Relaxed structures: Cmcm YSi(001) on Fm-3m TaN(100)

3 cells of YSi(001) on 7 of TaN(100), with [100] along [001]; the film is strained by +2.6% and −2.7% in the plane and −0.3% along its normal. The learned potential PET-MAD placed the film on the substrate, for up to three pairs of terminations. DFT then relaxed up to 6 Å on each side of the interface, with the rest of the substrate held and the rest of the film rigid, and the same atoms of each slab alone.

The interface (42 N, 18 Si, 42 Ta and 18 Y atoms), relaxed in r2SCAN+rVV10:
120
Lattice="3.1032 3.1032 0 -12.4126 9.3095 0 0 0 38.4" pbc="T T F"
N -3.381 3.003 7.529
N -0.277 3.003 7.529
N 2.826 3.003 7.529
N -6.484 6.106 7.529
N -3.381 6.106 7.529
N -9.587 9.209 7.529
N -6.484 9.209 7.529
Ta -1.831 1.448 7.89
Ta 1.273 1.448 7.89
Ta -4.934 4.551 7.89
Ta -1.831 4.551 7.89
Ta -8.037 7.654 7.89
Ta -4.934 7.654 7.89
Ta -8.037 10.757 7.89
Ta -3.341 3.025 9.816
Ta -0.238 3.025 9.816
Ta 2.865 3.025 9.816
Ta -6.444 6.128 9.816
Ta -3.341 6.128 9.816
Ta -9.547 9.231 9.816
Ta -6.444 9.231 9.816
N -1.789 1.476 10.067
N 1.314 1.476 10.067
N -4.892 4.58 10.067
N -1.789 4.58 10.067
N -7.995 7.683 10.067
N -4.892 7.683 10.067
N -7.995 10.786 10.067
N -3.404 3.011 12.07
N -0.301 3.011 12.07
N 2.802 3.011 12.07
N -6.507 6.114 12.07
N -3.404 6.114 12.07
N -9.61 9.217 12.07
N -6.507 9.217 12.07
Ta -1.844 1.462 12.282
Ta 1.259 1.462 12.282
Ta -4.947 4.565 12.282
Ta -1.844 4.565 12.282
Ta -8.05 7.668 12.282
Ta -4.947 7.668 12.282
Ta -8.05 10.771 12.282
Ta -0.027 0.034 14.281
Ta -3.147 3.21 14.252
Ta -0.111 3.202 14.264
Ta -3.18 6.105 14.269
Ta -6.39 6.308 14.288
Ta -6.29 9.172 14.295
Ta -9.569 9.414 14.304
N -1.61 1.606 14.473
N 1.411 1.705 14.534
N -4.857 4.673 14.483
N -1.564 4.738 14.537
N -4.68 7.701 14.476
N -8.022 7.81 14.494
N -7.847 10.788 14.466
N 3.065 3.073 16.496
N -3.179 3.16 16.504
N -0.198 3.195 16.543
N -3.324 6.104 16.456
N -6.456 6.237 16.545
N -6.336 9.138 16.508
N -9.537 9.441 16.565
Ta -1.634 1.509 16.664
Ta -4.903 4.597 16.715
Ta -1.711 4.746 16.746
Ta -4.768 7.674 16.695
Ta -8.09 7.765 16.739
Ta -7.798 10.79 16.694
Ta 1.347 1.679 16.78
Ta -3.39 2.919 18.663
Ta -6.186 5.976 18.744
Ta -0.11 0.391 18.754
N -1.8 1.633 18.809
Ta -0.144 3.122 18.839
Ta -3.194 6.33 18.786
Ta -9.327 9.253 18.8
Ta -6.608 9.278 18.753
N -7.956 11.073 18.794
N 1.649 1.708 18.915
N -4.549 4.636 18.916
N -7.924 7.469 18.875
N -4.906 7.766 18.855
N -1.825 4.578 18.961
Si -0.762 1.904 21.237
Y -2.685 4.411 21.204
Y -7.993 6.543 21.201
Y -10.217 11.301 21.234
Si -2.992 7.388 21.309
Si -7.852 9.545 21.252
Y 0.301 4.2 23.123
Si -1.718 6.365 23.117
Si 0.298 1.071 23.224
Y -4.896 6.311 23.205
Y -10.009 8.387 23.224
Si -6.915 8.408 23.187
Si -0.781 2.213 25.107
Y -2.819 4.275 25.086
Y -7.992 6.347 25.122
Si -2.841 7.381 25.123
Si -8.012 9.47 25.131
Y -10.079 11.5 25.129
Si 0.343 1.101 27.019
Y 0.339 4.207 27.039
Y -4.833 6.276 27.039
Si -1.726 6.273 27.019
Y -10.005 8.345 27.039
Si -6.898 8.342 27.019
Si -0.742 2.185 28.964
Y -2.801 4.242 28.95
Y -7.973 6.311 28.95
Si -2.81 7.357 28.964
Si -7.982 9.425 28.964
Y -10.042 11.483 28.95
Si 0.258 1.183 30.888
Y 0.391 4.156 30.859
Y -4.781 6.224 30.859
Si -1.811 6.355 30.888
Y -9.953 8.293 30.859
Si -6.983 8.424 30.888

The strained slab of Cmcm YSi(001) alone (18 Si and 18 Y atoms), relaxed in r2SCAN+rVV10:
36
Lattice="3.1032 3.1032 0 -12.4126 9.3095 0 0 0 23.04" pbc="T T F"
Si -0.524 1.79 6.659
Y -2.723 3.992 6.704
Y -7.895 6.061 6.703
Si -2.593 6.962 6.659
Si -7.765 9.03 6.659
Y -9.963 11.232 6.703
Si 0.455 0.814 8.602
Y 0.46 3.91 8.612
Y -4.712 5.979 8.612
Si -1.613 5.986 8.602
Y -9.884 8.048 8.612
Si -6.785 8.055 8.602
Y -2.676 3.946 10.539
Y -7.848 6.015 10.539
Y -9.917 11.187 10.539
Si -0.623 1.891 10.569
Si -2.691 7.063 10.569
Si -7.863 9.132 10.569
Si 0.497 0.773 12.459
Y 0.492 3.879 12.479
Y -4.679 5.947 12.479
Si -1.572 5.945 12.459
Y -9.851 8.016 12.479
Si -6.744 8.014 12.459
Si -0.588 1.856 14.405
Y -2.648 3.914 14.39
Y -7.82 5.983 14.39
Si -2.657 7.028 14.405
Si -7.829 9.097 14.405
Y -9.888 11.154 14.39
Si 0.411 0.855 16.328
Y 0.545 3.827 16.299
Y -4.627 5.896 16.299
Si -1.658 6.026 16.328
Y -9.799 7.965 16.299
Si -6.829 8.095 16.328
